Relaxed surfaces of Ti2O3 (Pnma)

Miller indices refer to the conventional cell with roughly a = 7.8 Å, b = 2.8 Å, c = 8.1 Å. A slab's termination, or an adsorbate's site, needn't be the most stable one. Unless it was free, the lattice is the bulk crystal's, which may come from another functional.

A (013) slab (96 O and 64 Ti atoms), relaxed in r2SCAN+U with the first 52 atoms held:
160
Lattice="7.8459 0 0 -0.0253 23.7905 0 0 0 21.4346" pbc="T T F"
O 1.43 4.027 5.294
O 2.401 9.977 5.388
O 1.36 15.947 5.368
O 2.354 21.837 5.399
Ti 2.269 2.561 6.097
Ti 7.709 4.58 6.116
Ti 2.215 14.479 6.143
O 5.897 17.624 6.147
O 3.531 0.933 6.171
O 0.304 6.911 6.196
Ti 1.543 8.53 6.185
Ti 3.987 10.552 6.177
O 3.49 12.856 6.211
Ti 7.678 16.61 6.188
Ti 1.529 20.368 6.21
Ti 3.95 22.432 6.154
O 6.781 2.802 6.289
O 4.888 8.775 6.349
O 0.377 18.715 6.33
O 6.729 14.748 6.395
O 4.871 20.692 6.365
O 5.98 5.579 6.572
O 5.695 11.568 6.615
O 5.683 23.421 6.596
O 1.004 0.962 6.654
O 4.058 3.522 6.706
O 2.833 6.939 6.707
O 7.612 9.459 6.745
O 0.972 12.886 6.691
O 4.036 15.42 6.75
O 2.875 18.855 6.747
O 7.575 21.29 6.739
Ti 5.226 1.753 6.79
Ti 5.196 13.674 6.814
Ti 6.463 7.666 6.877
Ti 4.187 17.343 6.894
Ti 6.369 19.493 6.904
Ti 4.119 5.436 6.991
Ti 7.557 11.393 6.998
Ti 7.551 23.239 6.954
Ti 0.105 2.472 7.987
Ti 3.772 8.488 8.034
Ti 3.765 20.331 8.029
Ti 2.412 0.596 8.092
O 2.162 2.575 8.061
Ti 1.432 6.527 8.124
O 1.748 8.593 8.122
Ti 2.398 12.51 8.12
Ti 0.049 14.431 8.064
O 2.117 14.498 8.112
O 1.741 20.472 8.143
Ti 1.448 18.4 8.155
O 0.352 4.728 8.108
O 3.498 22.565 8.149
O 3.518 10.7 8.169
O 0.311 16.643 8.189
O 4.918 18.587 8.317
O 6.903 0.745 8.353
O 4.828 6.752 8.357
O 6.885 12.683 8.409
O 2.912 5.072 8.621
O 0.972 11.048 8.646
O 0.967 22.915 8.61
O 4.323 1.264 8.691
O 7.435 7.244 8.737
O 4.32 13.193 8.727
O 2.907 16.989 8.68
O 6.117 3.272 8.753
Ti 4.044 3.371 8.825
Ti 6.334 5.346 8.761
O 5.587 9.3 8.792
O 7.442 19.136 8.791
O 5.57 21.176 8.795
Ti 7.665 9.33 8.901
Ti 5.389 11.387 8.902
Ti 4.002 15.278 8.86
O 6.129 15.302 8.874
Ti 7.647 21.213 8.867
Ti 5.368 23.241 8.851
Ti 6.368 17.323 9.137
Ti 0.16 0.471 10.009
Ti 2.424 22.214 10.029
O 2.239 0.5 10.123
O 0.392 2.554 10.14
Ti 1.49 4.463 10.124
Ti 3.778 6.422 10.08
O 1.707 6.523 10.138
Ti 2.439 10.331 10.062
Ti 0.157 12.376 10.084
O 2.242 12.393 10.138
Ti 3.732 18.295 10.082
O 3.506 8.519 10.219
O 0.379 14.47 10.243
Ti 1.492 16.365 10.167
O 1.709 18.428 10.195
O 3.516 20.387 10.194
O 4.907 4.717 10.273
O 6.839 10.667 10.311
O 6.827 22.546 10.282
O 4.848 16.608 10.406
O 0.915 20.945 10.542
O 2.984 3.031 10.558
O 0.927 9.044 10.551
O 2.956 14.924 10.633
O 4.291 22.888 10.747
O 6.095 1.212 10.779
Ti 6.388 3.273 10.756
O 7.468 5.067 10.769
O 5.664 7.211 10.839
Ti 5.423 9.192 10.812
O 4.309 10.997 10.783
O 6.07 13.096 10.828
O 5.689 19.043 10.79
Ti 5.399 21.081 10.809
Ti 4.073 1.316 10.872
Ti 7.72 7.323 10.905
Ti 4.044 13.195 10.932
Ti 6.391 15.163 10.909
O 7.474 16.983 10.887
Ti 7.755 19.234 10.949
Ti 3.704 4.358 11.911
Ti 0.248 22.225 11.943
Ti 1.385 2.161 11.973
Ti 0.255 10.329 11.964
Ti 3.68 16.251 12.007
Ti 2.599 8.032 12.118
Ti 1.423 14.07 12.053
Ti 2.607 19.924 12.105
O 0.235 0.365 12.16
O 4.999 2.854 12.187
O 3.769 6.262 12.196
O 0.237 12.268 12.21
O 4.944 14.705 12.249
O 3.745 18.183 12.211
O 6.812 20.701 12.223
O 1.841 4.226 12.321
O 6.822 8.817 12.25
O 2.119 10.135 12.33
O 2.12 22.048 12.298
O 1.818 16.084 12.452
O 2.959 1.032 12.559
O 1.043 6.983 12.608
O 2.929 12.865 12.601
O 1.046 18.907 12.644
Ti 6.301 1.288 12.717
O 7.527 2.91 12.674
O 4.296 8.84 12.747
O 7.453 14.844 12.744
O 4.31 20.741 12.699
Ti 3.824 23.081 12.738
Ti 0.105 5.211 12.77
Ti 5.559 7.225 12.804
Ti 3.852 11.123 12.786
Ti 6.291 13.182 12.771
Ti 5.554 19.111 12.783
Ti 0.1 17.088 12.874
O 5.433 23.616 13.512
O 6.389 5.751 13.606
O 5.448 11.705 13.553
O 6.371 17.684 13.659

A (013) slab with NH3 added as an adsorbate (3 H, 1 N, 96 O and 64 Ti atoms), relaxed in r2SCAN+U with the first 52 atoms held:
164
Lattice="7.8459 0 0 -0.0253 23.7905 0 0 0 21.4346" pbc="T T F"
O 1.43 4.027 5.294
O 2.401 9.977 5.388
O 1.36 15.947 5.368
O 2.354 21.837 5.399
Ti 2.269 2.561 6.097
Ti 7.709 4.58 6.116
Ti 2.215 14.479 6.143
O 5.897 17.624 6.147
O 3.531 0.933 6.171
O 0.304 6.911 6.196
Ti 1.543 8.53 6.185
Ti 3.987 10.552 6.177
O 3.49 12.856 6.211
Ti 7.678 16.61 6.188
Ti 1.529 20.368 6.21
Ti 3.95 22.432 6.154
O 6.781 2.802 6.289
O 4.888 8.775 6.349
O 0.377 18.715 6.33
O 6.729 14.748 6.395
O 4.871 20.692 6.365
O 5.98 5.579 6.572
O 5.695 11.568 6.615
O 5.683 23.421 6.596
O 1.004 0.962 6.654
O 4.058 3.522 6.706
O 2.833 6.939 6.707
O 7.612 9.459 6.745
O 0.972 12.886 6.691
O 4.036 15.42 6.75
O 2.875 18.855 6.747
O 7.575 21.29 6.739
Ti 5.226 1.753 6.79
Ti 5.196 13.674 6.814
Ti 6.463 7.666 6.877
Ti 4.187 17.343 6.894
Ti 6.369 19.493 6.904
Ti 4.119 5.436 6.991
Ti 7.557 11.393 6.998
Ti 7.551 23.239 6.954
Ti 0.105 2.472 7.987
Ti 3.772 8.488 8.034
Ti 3.765 20.331 8.029
Ti 2.412 0.596 8.092
O 2.162 2.575 8.061
Ti 1.432 6.527 8.124
O 1.748 8.593 8.122
Ti 2.398 12.51 8.12
Ti 0.049 14.431 8.064
O 2.117 14.498 8.112
O 1.741 20.472 8.143
Ti 1.448 18.4 8.155
O 0.351 4.727 8.108
O 3.499 22.565 8.149
O 3.52 10.703 8.168
O 0.314 16.644 8.188
O 4.92 18.586 8.317
O 6.903 0.745 8.353
O 4.829 6.751 8.356
O 6.884 12.682 8.407
O 2.91 5.072 8.621
O 0.976 11.049 8.65
O 0.966 22.915 8.609
O 4.323 1.264 8.691
O 7.434 7.242 8.738
O 4.318 13.194 8.727
O 2.909 16.99 8.682
O 6.115 3.271 8.752
Ti 4.042 3.371 8.824
Ti 6.333 5.345 8.759
O 5.585 9.301 8.795
O 7.445 19.136 8.792
O 5.571 21.176 8.795
Ti 7.667 9.33 8.899
Ti 5.38 11.392 8.911
Ti 3.998 15.272 8.856
O 6.13 15.303 8.87
Ti 7.648 21.212 8.867
Ti 5.369 23.241 8.851
Ti 6.372 17.319 9.137
Ti 0.159 0.471 10.009
Ti 2.425 22.213 10.027
O 2.239 0.5 10.123
O 0.391 2.554 10.14
Ti 1.489 4.466 10.125
Ti 3.78 6.422 10.077
O 1.708 6.526 10.144
Ti 2.442 10.345 10.087
Ti 0.159 12.381 10.077
O 2.241 12.4 10.143
Ti 3.736 18.293 10.082
O 3.508 8.523 10.219
O 0.382 14.476 10.239
Ti 1.497 16.365 10.169
O 1.714 18.428 10.198
O 3.519 20.387 10.194
O 4.905 4.716 10.272
O 6.842 10.671 10.309
O 6.829 22.546 10.283
O 4.854 16.61 10.404
O 0.918 9.035 10.549
O 0.918 20.945 10.541
O 2.981 3.028 10.557
O 2.963 14.922 10.635
O 4.292 22.887 10.747
O 6.094 1.21 10.78
Ti 6.386 3.272 10.755
O 7.464 5.068 10.769
O 5.653 7.215 10.84
Ti 5.415 9.206 10.812
O 4.312 11.008 10.787
O 6.076 13.098 10.818
O 5.692 19.045 10.791
Ti 5.403 21.079 10.809
Ti 4.071 1.314 10.871
Ti 7.707 7.322 10.905
Ti 4.043 13.18 10.947
Ti 6.401 15.166 10.908
O 7.48 16.986 10.891
Ti 7.76 19.232 10.949
Ti 3.7 4.354 11.906
Ti 0.252 22.225 11.943
Ti 1.384 2.161 11.97
Ti 0.25 10.331 11.95
Ti 1.45 14.066 12.049
Ti 3.69 16.25 12.001
Ti 2.589 8.019 12.092
Ti 2.614 19.923 12.103
O 0.235 0.364 12.161
O 4.997 2.854 12.187
O 3.761 6.255 12.197
O 0.255 12.269 12.207
O 4.956 14.71 12.249
O 3.752 18.182 12.214
O 6.817 20.7 12.225
O 1.837 4.225 12.32
O 6.807 8.822 12.251
O 2.126 10.137 12.277
O 2.122 22.046 12.3
O 1.83 16.085 12.455
O 2.958 1.031 12.559
O 1.032 6.982 12.611
O 2.935 12.883 12.614
O 1.053 18.909 12.647
Ti 6.301 1.288 12.717
O 7.525 2.91 12.675
O 7.471 14.848 12.746
O 4.315 20.74 12.701
Ti 3.825 23.079 12.738
Ti 0.098 5.208 12.767
Ti 5.547 7.217 12.802
O 4.265 8.818 12.789
Ti 6.311 13.187 12.754
Ti 5.561 19.109 12.784
Ti 3.847 11.073 12.89
Ti 0.11 17.09 12.873
O 5.509 11.7 13.538
O 5.431 23.62 13.518
O 6.389 5.756 13.617
O 6.384 17.69 13.669
N 3.049 11.07 14.981
H 2.408 11.853 15.057
H 2.567 10.232 15.284
H 3.825 11.236 15.611

A (013) slab with NH3 added as an adsorbate (3 H, 1 N, 96 O and 64 Ti atoms), relaxed in r2SCAN+U with the first 52 atoms held:
164
Lattice="7.8459 0 0 -0.0253 23.7905 0 0 0 21.4346" pbc="T T F"
O 1.43 4.027 5.294
O 2.401 9.977 5.388
O 1.36 15.947 5.368
O 2.354 21.837 5.399
Ti 2.269 2.561 6.097
Ti 7.709 4.58 6.116
Ti 2.215 14.479 6.143
O 5.897 17.624 6.147
O 3.531 0.933 6.171
O 0.304 6.911 6.196
Ti 1.543 8.53 6.185
Ti 3.987 10.552 6.177
O 3.49 12.856 6.211
Ti 7.678 16.61 6.188
Ti 1.529 20.368 6.21
Ti 3.95 22.432 6.154
O 6.781 2.802 6.289
O 4.888 8.775 6.349
O 0.377 18.715 6.33
O 6.729 14.748 6.395
O 4.871 20.692 6.365
O 5.98 5.579 6.572
O 5.695 11.568 6.615
O 5.683 23.421 6.596
O 1.004 0.962 6.654
O 4.058 3.522 6.706
O 2.833 6.939 6.707
O 7.612 9.459 6.745
O 0.972 12.886 6.691
O 4.036 15.42 6.75
O 2.875 18.855 6.747
O 7.575 21.29 6.739
Ti 5.226 1.753 6.79
Ti 5.196 13.674 6.814
Ti 6.463 7.666 6.877
Ti 4.187 17.343 6.894
Ti 6.369 19.493 6.904
Ti 4.119 5.436 6.991
Ti 7.557 11.393 6.998
Ti 7.551 23.239 6.954
Ti 0.105 2.472 7.987
Ti 3.772 8.488 8.034
Ti 3.765 20.331 8.029
Ti 2.412 0.596 8.092
O 2.162 2.575 8.061
Ti 1.432 6.527 8.124
O 1.748 8.593 8.122
Ti 2.398 12.51 8.12
Ti 0.049 14.431 8.064
O 2.117 14.498 8.112
O 1.741 20.472 8.143
Ti 1.448 18.4 8.155
O 0.343 4.732 8.111
O 3.546 10.706 8.144
O 3.499 22.562 8.148
O 0.31 16.638 8.19
O 4.916 18.584 8.319
O 6.906 0.746 8.356
O 4.817 6.748 8.371
O 6.898 12.685 8.423
O 2.9 5.074 8.621
O 0.955 11.049 8.617
O 0.962 22.917 8.608
O 4.321 1.261 8.692
O 7.436 7.257 8.74
O 4.307 13.189 8.731
O 2.904 16.986 8.678
O 6.105 3.283 8.754
Ti 4.035 3.376 8.835
Ti 6.325 5.361 8.78
O 5.605 9.309 8.792
O 7.44 19.131 8.79
O 5.569 21.172 8.795
Ti 7.662 9.335 8.932
Ti 5.406 11.39 8.925
Ti 3.998 15.272 8.866
O 6.126 15.296 8.874
Ti 7.645 21.21 8.867
Ti 5.373 23.244 8.856
Ti 6.361 17.315 9.142
Ti 2.473 10.259 9.893
Ti 0.165 0.469 10.03
Ti 2.421 22.204 10.025
O 2.247 0.479 10.099
O 0.385 2.557 10.149
Ti 1.473 4.466 10.098
O 1.68 6.516 10.116
Ti 3.743 6.461 10.102
O 2.221 12.337 10.119
Ti 0.154 12.352 10.12
Ti 3.725 18.286 10.084
O 3.532 8.519 10.165
Ti 1.478 16.356 10.166
O 1.702 18.42 10.193
O 3.512 20.378 10.197
O 4.874 4.723 10.294
O 6.842 10.663 10.326
O 0.367 14.448 10.261
O 6.822 22.547 10.286
O 4.839 16.595 10.41
O 0.909 20.94 10.54
O 2.945 3.027 10.562
O 0.992 9.1 10.631
O 2.93 14.913 10.631
O 4.291 22.88 10.746
O 6.085 1.211 10.775
Ti 6.357 3.266 10.753
O 7.445 5.059 10.751
O 5.668 7.21 10.837
Ti 5.419 9.197 10.821
O 4.286 10.986 10.792
O 6.037 13.077 10.835
O 5.684 19.034 10.79
Ti 5.398 21.074 10.805
Ti 4.058 1.313 10.866
Ti 7.75 7.346 10.909
Ti 4.001 13.172 10.939
Ti 6.37 15.141 10.916
O 7.464 16.968 10.89
Ti 7.75 19.228 10.949
Ti 3.679 4.361 11.913
Ti 0.243 22.228 11.943
Ti 1.437 2.167 11.97
Ti 3.66 16.24 12.006
Ti 0.299 10.302 12.089
Ti 1.4 14.059 12.083
Ti 2.597 19.911 12.108
O 0.243 0.377 12.162
O 4.935 2.82 12.177
O 3.754 6.261 12.234
O 0.198 12.26 12.225
O 3.738 18.174 12.212
O 6.807 20.696 12.222
O 6.846 8.798 12.268
O 4.902 14.684 12.251
O 2.109 22.033 12.304
O 1.812 4.166 12.377
Ti 2.526 7.986 12.549
O 1.806 16.067 12.476
O 2.932 0.983 12.552
O 7.426 2.949 12.625
O 0.976 6.869 12.628
O 2.865 12.829 12.58
O 1.038 18.895 12.642
Ti 6.286 1.297 12.712
O 4.344 8.884 12.698
O 7.407 14.839 12.747
O 4.303 20.736 12.704
Ti 3.83 23.042 12.738
Ti 0.004 5.08 12.752
Ti 5.562 7.233 12.785
Ti 3.769 11.026 12.786
Ti 6.24 13.164 12.785
Ti 5.547 19.106 12.784
O 1.963 10.001 12.907
Ti 0.081 17.067 12.875
O 5.424 23.616 13.514
O 6.357 5.753 13.628
O 5.332 11.709 13.55
O 6.366 17.687 13.671
N 2.574 7.748 14.772
H 2.995 6.889 15.107
H 1.599 7.743 15.056
H 3.031 8.527 15.233

A (013) slab with NH3 added as an adsorbate (3 H, 1 N, 96 O and 64 Ti atoms), relaxed in r2SCAN+U with the first 52 atoms held:
164
Lattice="7.8459 0 0 -0.0253 23.7905 0 0 0 21.4346" pbc="T T F"
O 1.43 4.027 5.294
O 2.401 9.977 5.388
O 1.36 15.947 5.368
O 2.354 21.837 5.399
Ti 2.269 2.561 6.097
Ti 7.709 4.58 6.116
Ti 2.215 14.479 6.143
O 5.897 17.624 6.147
O 3.531 0.933 6.171
O 0.304 6.911 6.196
Ti 1.543 8.53 6.185
Ti 3.987 10.552 6.177
O 3.49 12.856 6.211
Ti 7.678 16.61 6.188
Ti 1.529 20.368 6.21
Ti 3.95 22.432 6.154
O 6.781 2.802 6.289
O 4.888 8.775 6.349
O 0.377 18.715 6.33
O 6.729 14.748 6.395
O 4.871 20.692 6.365
O 5.98 5.579 6.572
O 5.695 11.568 6.615
O 5.683 23.421 6.596
O 1.004 0.962 6.654
O 4.058 3.522 6.706
O 2.833 6.939 6.707
O 7.612 9.459 6.745
O 0.972 12.886 6.691
O 4.036 15.42 6.75
O 2.875 18.855 6.747
O 7.575 21.29 6.739
Ti 5.226 1.753 6.79
Ti 5.196 13.674 6.814
Ti 6.463 7.666 6.877
Ti 4.187 17.343 6.894
Ti 6.369 19.493 6.904
Ti 4.119 5.436 6.991
Ti 7.557 11.393 6.998
Ti 7.551 23.239 6.954
Ti 0.105 2.472 7.987
Ti 3.772 8.488 8.034
Ti 3.765 20.331 8.029
Ti 2.412 0.596 8.092
O 2.162 2.575 8.061
Ti 1.432 6.527 8.124
O 1.748 8.593 8.122
Ti 2.398 12.51 8.12
Ti 0.049 14.431 8.064
O 2.117 14.498 8.112
O 1.741 20.472 8.143
Ti 1.448 18.4 8.155
O 0.352 4.727 8.108
O 3.5 22.565 8.15
O 3.518 10.702 8.169
O 0.31 16.645 8.186
O 4.923 18.585 8.318
O 6.904 0.745 8.353
O 4.828 6.75 8.355
O 6.878 12.684 8.402
O 2.91 5.072 8.621
O 0.976 11.045 8.649
O 0.969 22.917 8.608
O 4.325 1.264 8.69
O 7.434 7.241 8.737
O 4.316 13.196 8.725
O 2.909 16.99 8.69
O 6.116 3.271 8.752
Ti 4.043 3.371 8.824
Ti 6.333 5.345 8.759
O 5.582 9.298 8.794
O 7.448 19.139 8.793
O 5.576 21.177 8.793
Ti 5.371 23.244 8.849
Ti 7.665 9.328 8.897
Ti 5.373 11.39 8.908
Ti 3.992 15.27 8.858
O 6.133 15.302 8.88
Ti 7.652 21.215 8.866
Ti 6.379 17.32 9.145
Ti 0.162 0.474 10.009
Ti 2.432 22.219 10.023
O 2.242 0.502 10.122
O 0.392 2.555 10.138
Ti 1.49 4.466 10.124
Ti 3.779 6.421 10.076
O 1.707 6.525 10.143
Ti 2.44 10.344 10.086
Ti 0.151 12.378 10.057
Ti 3.741 18.295 10.084
O 3.506 8.522 10.217
O 2.231 12.409 10.16
O 0.385 14.47 10.236
Ti 1.507 16.364 10.201
O 1.716 18.431 10.206
O 3.527 20.392 10.193
O 4.904 4.715 10.272
O 6.84 10.665 10.303
O 6.833 22.549 10.282
O 4.86 16.616 10.406
O 0.917 9.03 10.547
O 0.927 20.954 10.539
O 2.981 3.027 10.558
O 2.984 14.915 10.647
O 4.298 22.891 10.745
O 6.097 1.212 10.78
Ti 6.387 3.274 10.754
O 7.463 5.068 10.767
O 5.652 7.212 10.838
Ti 5.408 9.205 10.813
O 4.304 11.006 10.785
O 6.073 13.093 10.819
O 5.701 19.05 10.79
Ti 5.414 21.083 10.804
Ti 4.076 1.316 10.871
Ti 7.706 7.318 10.905
Ti 4.047 13.179 10.949
Ti 6.419 15.166 10.91
O 7.486 16.985 10.905
Ti 7.766 19.245 10.943
Ti 3.701 4.354 11.907
Ti 0.247 10.32 11.946
Ti 0.26 22.23 11.945
Ti 1.39 2.164 11.967
Ti 3.708 16.254 12.012
Ti 2.588 8.019 12.097
Ti 1.397 14.058 12.052
Ti 2.636 19.944 12.099
O 0.241 0.367 12.16
O 4.999 2.854 12.186
O 3.759 6.254 12.196
O 6.802 8.819 12.25
O 0.245 12.246 12.2
O 3.762 18.195 12.214
O 6.825 20.704 12.221
O 1.836 4.226 12.319
O 2.123 10.131 12.282
O 5.008 14.737 12.266
O 2.129 22.052 12.305
O 1.837 16.149 12.414
O 2.963 1.033 12.557
O 1.028 6.98 12.61
O 2.967 12.912 12.619
Ti 6.306 1.292 12.718
O 7.526 2.914 12.673
O 1.07 18.951 12.665
O 4.328 20.754 12.699
Ti 3.834 23.084 12.736
Ti 0.094 5.207 12.767
Ti 5.544 7.217 12.801
O 4.262 8.812 12.79
Ti 6.31 13.158 12.757
O 7.559 14.776 12.797
Ti 5.57 19.114 12.782
Ti 3.834 11.083 12.894
Ti 0.161 17.174 12.874
O 5.513 11.676 13.54
O 5.437 23.623 13.52
O 6.382 5.751 13.613
O 6.406 17.707 13.67
N 3.011 11.094 14.978
H 2.246 11.761 15.003
H 2.679 10.212 15.35
H 3.742 11.438 15.59

A (013) slab with NH3 added as an adsorbate (3 H, 1 N, 96 O and 64 Ti atoms), relaxed in r2SCAN+U with the first 52 atoms held:
164
Lattice="7.8459 0 0 -0.0253 23.7905 0 0 0 21.4346" pbc="T T F"
O 1.43 4.027 5.294
O 2.401 9.977 5.388
O 1.36 15.947 5.368
O 2.354 21.837 5.399
Ti 2.269 2.561 6.097
Ti 7.709 4.58 6.116
Ti 2.215 14.479 6.143
O 5.897 17.624 6.147
O 3.531 0.933 6.171
O 0.304 6.911 6.196
Ti 1.543 8.53 6.185
Ti 3.987 10.552 6.177
O 3.49 12.856 6.211
Ti 7.678 16.61 6.188
Ti 1.529 20.368 6.21
Ti 3.95 22.432 6.154
O 6.781 2.802 6.289
O 4.888 8.775 6.349
O 0.377 18.715 6.33
O 6.729 14.748 6.395
O 4.871 20.692 6.365
O 5.98 5.579 6.572
O 5.695 11.568 6.615
O 5.683 23.421 6.596
O 1.004 0.962 6.654
O 4.058 3.522 6.706
O 2.833 6.939 6.707
O 7.612 9.459 6.745
O 0.972 12.886 6.691
O 4.036 15.42 6.75
O 2.875 18.855 6.747
O 7.575 21.29 6.739
Ti 5.226 1.753 6.79
Ti 5.196 13.674 6.814
Ti 6.463 7.666 6.877
Ti 4.187 17.343 6.894
Ti 6.369 19.493 6.904
Ti 4.119 5.436 6.991
Ti 7.557 11.393 6.998
Ti 7.551 23.239 6.954
Ti 0.105 2.472 7.987
Ti 3.772 8.488 8.034
Ti 3.765 20.331 8.029
Ti 2.412 0.596 8.092
O 2.162 2.575 8.061
Ti 1.432 6.527 8.124
O 1.748 8.593 8.122
Ti 2.398 12.51 8.12
Ti 0.049 14.431 8.064
O 2.117 14.498 8.112
O 1.741 20.472 8.143
Ti 1.448 18.4 8.155
O 0.351 4.727 8.108
O 3.5 22.565 8.15
O 3.517 10.702 8.169
O 0.311 16.644 8.187
O 4.922 18.585 8.318
O 6.904 0.746 8.353
O 4.828 6.75 8.356
O 6.878 12.684 8.403
O 2.91 5.072 8.621
O 0.975 11.044 8.648
O 0.969 22.917 8.609
O 4.324 1.264 8.691
O 7.433 7.241 8.737
O 4.316 13.196 8.725
O 2.909 16.989 8.689
O 6.115 3.271 8.751
Ti 4.042 3.371 8.824
Ti 6.333 5.345 8.759
O 5.582 9.298 8.794
O 7.448 19.139 8.793
O 5.575 21.177 8.793
Ti 5.371 23.242 8.849
Ti 7.664 9.329 8.898
Ti 5.373 11.391 8.908
Ti 3.994 15.271 8.857
O 6.133 15.301 8.88
Ti 7.653 21.214 8.866
Ti 6.379 17.32 9.145
Ti 0.162 0.473 10.008
Ti 2.432 22.218 10.026
O 2.241 0.503 10.124
O 0.392 2.556 10.138
Ti 1.489 4.466 10.124
Ti 3.778 6.422 10.077
O 1.707 6.525 10.143
Ti 2.44 10.343 10.082
Ti 0.152 12.38 10.057
Ti 3.741 18.293 10.084
O 3.505 8.522 10.218
O 2.231 12.408 10.158
O 0.383 14.47 10.241
Ti 1.506 16.362 10.198
O 1.716 18.429 10.205
O 3.527 20.391 10.193
O 4.904 4.716 10.272
O 6.84 10.666 10.304
O 6.833 22.548 10.282
O 4.861 16.615 10.405
O 0.918 9.032 10.547
O 0.926 20.952 10.538
O 2.98 3.028 10.558
O 2.983 14.918 10.642
O 4.298 22.891 10.746
O 6.098 1.213 10.779
Ti 6.386 3.273 10.753
O 7.463 5.068 10.768
O 5.652 7.213 10.838
Ti 5.41 9.205 10.813
O 4.302 11.005 10.785
O 6.071 13.092 10.82
O 5.701 19.049 10.79
Ti 5.413 21.082 10.805
Ti 4.075 1.317 10.871
Ti 7.706 7.32 10.904
Ti 4.044 13.181 10.947
Ti 6.417 15.165 10.911
O 7.485 16.985 10.904
Ti 7.767 19.243 10.944
Ti 3.7 4.354 11.908
Ti 0.246 10.32 11.947
Ti 0.26 22.228 11.943
Ti 1.387 2.165 11.966
Ti 3.705 16.252 12.009
Ti 2.589 8.022 12.096
Ti 1.393 14.055 12.061
Ti 2.636 19.941 12.099
O 0.239 0.367 12.16
O 4.999 2.854 12.186
O 3.759 6.254 12.196
O 6.804 8.819 12.249
O 0.239 12.247 12.204
O 3.761 18.192 12.214
O 6.825 20.704 12.222
O 1.836 4.227 12.32
O 2.122 10.133 12.285
O 5.002 14.734 12.264
O 2.131 22.053 12.299
O 1.836 16.141 12.419
O 2.961 1.034 12.56
O 1.031 6.982 12.61
O 2.958 12.916 12.619
Ti 6.305 1.291 12.716
O 7.526 2.913 12.672
O 1.069 18.947 12.661
O 4.328 20.751 12.699
Ti 3.832 23.091 12.737
Ti 0.096 5.209 12.766
Ti 5.545 7.217 12.8
O 4.264 8.816 12.787
Ti 6.306 13.156 12.757
O 7.546 14.78 12.798
Ti 5.57 19.113 12.783
Ti 3.83 11.087 12.891
Ti 0.156 17.165 12.874
O 5.502 11.681 13.546
O 5.436 23.626 13.523
O 6.386 5.754 13.614
O 6.406 17.706 13.672
H 2.234 11.82 14.939
N 2.98 11.134 14.963
H 2.612 10.272 15.346
H 3.699 11.478 15.588
